Relaxed surfaces of BaLu2O4 (Pnma)

Miller indices refer to the conventional cell with roughly a = 10.3 Å, b = 3.4 Å, c = 11.9 Å. A slab's termination, or an adsorbate's site, needn't be the most stable one. Unless it was free, the lattice is the bulk crystal's, which may come from another functional.

A (014) slab (20 Ba, 40 Lu and 80 O atoms), relaxed in r2SCAN:
140
Lattice="10.2992 0 0 0 18.0268 0 0 0 28.2995" pbc="T T F"
O 10.236 14.338 8.049
Ba 2.21 8.361 8.572
O 1.145 6.045 8.833
O 0.202 1.735 8.904
Lu 0.951 3.733 8.921
O 3.003 3.724 8.889
Lu 0.58 12.555 8.957
Ba 7.979 2.252 9.182
O 6.036 3.745 9.27
O 10.128 8.673 9.426
O 2.025 11.008 9.401
Ba 2.952 16.035 9.555
O 9.197 4.382 9.654
Lu 9.563 6.577 9.762
Lu 9.702 15.327 9.775
Lu 4.356 2.566 9.893
O 4.626 9.317 9.886
O 3.918 13.64 9.905
Ba 7.462 9.674 10.045
Lu 4.125 11.391 10.047
O 9.483 11.575 10.142
O 7.461 6.955 10.228
O 3.042 0.695 10.533
O 5.22 16.3 10.531
O 0.685 13.903 10.563
Lu 6.209 5.261 10.711
O 6.162 11.986 10.668
Lu 0.864 1.099 10.831
Lu 5.849 14.224 10.754
Ba 2.661 5.63 10.931
O 0.261 16.941 10.886
Lu 0.615 9.962 10.982
O 8.088 14.648 10.968
O 1.204 3.35 11.065
O 5.911 1.292 11.183
O 4.47 3.805 11.567
O 2.122 8.438 11.638
Ba 7.707 17.574 11.632
O 9.14 1.764 11.733
O 10.191 6.14 11.729
Lu 9.544 4.002 11.838
Lu 9.422 12.909 11.904
Lu 4.307 8.76 11.988
Lu 4.397 17.825 11.972
O 4.929 6.666 12.084
O 3.862 11.075 12.106
Ba 2.531 13.472 12.233
O 7.37 4.392 12.259
O 9.565 9.039 12.418
O 0.624 11.494 12.607
Ba 7.71 7.319 12.842
O 5.35 13.883 12.761
O 2.948 16.204 12.77
Lu 5.936 2.743 12.872
O 6.235 9.501 12.857
Lu 5.924 11.681 12.873
Lu 0.765 16.582 13.144
O 1.141 0.739 13.158
Lu 0.808 7.475 13.213
Ba 2.56 3.068 13.292
O 0.076 14.441 13.321
O 8.065 12.076 13.37
O 5.892 16.813 13.451
O 4.483 1.218 13.651
O 10.16 3.596 13.899
O 2.2 5.901 13.916
Ba 7.73 14.992 13.939
Lu 9.527 1.487 14.01
O 9.091 17.279 13.964
Lu 9.539 10.435 14.067
Lu 4.389 15.339 14.232
Lu 4.378 6.26 14.289
O 3.941 8.495 14.335
O 7.349 1.846 14.383
O 5.01 4.151 14.4
Ba 2.581 10.782 14.361
O 9.633 6.529 14.648
O 0.742 8.961 14.849
O 2.915 13.698 14.929
Ba 7.709 4.679 15.008
O 5.226 11.332 14.978
Lu 5.958 0.271 15.087
O 6.291 7.008 15.141
Lu 5.915 9.191 15.155
Lu 0.786 5.004 15.427
Lu 0.775 14.093 15.426
O 1.086 16.273 15.443
Ba 2.561 0.428 15.457
O 8.097 9.569 15.53
O 0.2 11.89 15.539
O 5.774 14.28 15.692
O 4.415 16.734 15.881
O 2.22 3.355 16.04
Ba 7.681 12.302 16.067
O 10.078 1.081 16.216
O 9.011 14.699 16.194
Lu 9.546 7.949 16.328
Lu 9.457 17.014 16.311
Lu 4.272 12.865 16.396
Lu 4.394 3.745 16.462
O 5.042 1.607 16.57
O 3.99 5.983 16.566
O 9.62 3.942 16.733
Ba 2.558 8.199 16.667
O 7.272 17.336 16.662
O 0.761 6.455 17.117
O 6.353 4.397 17.235
O 2.939 11.126 17.331
Lu 5.764 15.812 17.318
Ba 7.81 2.117 17.369
O 5.411 8.833 17.413
Lu 6.013 6.648 17.468
Lu 0.7 11.55 17.546
Lu 1.06 2.486 17.588
O 1.012 13.788 17.632
O 5.835 11.871 17.737
O 8.192 7.052 17.767
O 0.071 9.474 17.768
O 2.312 0.791 18.072
O 4.334 14.199 18.158
Lu 9.275 14.383 18.252
Ba 2.312 16.099 18.254
Lu 9.505 5.181 18.406
O 9.068 12.134 18.394
O 9.775 16.457 18.414
Lu 4.414 1.17 18.538
Lu 4.553 10.446 18.525
O 4.048 3.365 18.645
Ba 8.102 9.739 18.744
O 7.175 14.766 18.898
O 4.978 17.101 18.873
O 0.886 4.002 19.03
Ba 2.829 5.494 19.118
Lu 5.73 13.219 19.342
Lu 6.1 4.014 19.379
O 8.152 4.023 19.41
O 5.352 6.012 19.396
O 6.294 1.702 19.466
Ba 7.359 17.413 19.728
O 5.086 11.436 20.251

A (101) slab (8 Ba, 16 Lu and 32 O atoms), relaxed in r2SCAN with the first 29 atoms held:
56
Lattice="3.3786 0 0 0 15.7608 0 0 0 32.1728" pbc="T T F"
Lu 0.845 11.887 12.155
O 0.845 9.713 12.781
O 2.534 2.096 13.086
Lu 2.534 8.328 13.179
O 2.534 12.414 13.562
O 0.845 15.159 13.605
Ba 2.534 4.869 13.877
O 0.845 6.955 13.884
Lu 0.845 1.5 14.397
Lu 2.534 14.261 14.86
O 2.534 8.806 15.373
Ba 0.845 10.892 15.38
O 2.534 0.601 15.653
O 0.845 3.347 15.696
Lu 0.845 7.433 16.079
O 0.845 13.665 16.172
O 2.534 6.048 16.477
Lu 2.534 3.874 17.103
O 2.534 11.44 17.406
Ba 0.845 0.304 17.718
O 0.845 8.448 18.095
Lu 0.845 12.728 18.231
O 0.845 4.503 18.498
O 2.534 2.227 18.556
Lu 2.534 9.763 18.823
O 2.534 14.043 18.958
Ba 2.534 6.426 19.336
O 0.845 11.051 19.648
Lu 0.845 2.856 19.951
O 0.845 11.429 8.48
Lu 2.534 12.42 9.267
O 2.534 4.822 9.744
Ba 0.845 9.299 9.933
Lu 0.845 5.816 10.528
O 0.845 13.444 10.535
O 0.845 1.669 10.586
O 2.534 11.075 10.868
Lu 2.534 2.96 11.007
O 2.534 7.462 11.016
Ba 2.534 15.48 11.469
O 0.845 4.351 11.953
O 0.845 0.653 20.574
O 2.534 8.897 20.935
Lu 2.534 15.079 20.936
O 0.845 6.036 21.309
O 2.534 3.245 21.366
O 0.845 13.649 21.595
Ba 2.534 11.533 21.676
Lu 0.845 7.914 22.192
Lu 2.534 5.129 22.795
Ba 0.845 1.903 23.166
O 2.534 15.567 23.219
O 2.534 7.266 23.291
O 0.845 4.254 23.716
Lu 0.845 14.001 23.675
O 2.534 12.773 23.918
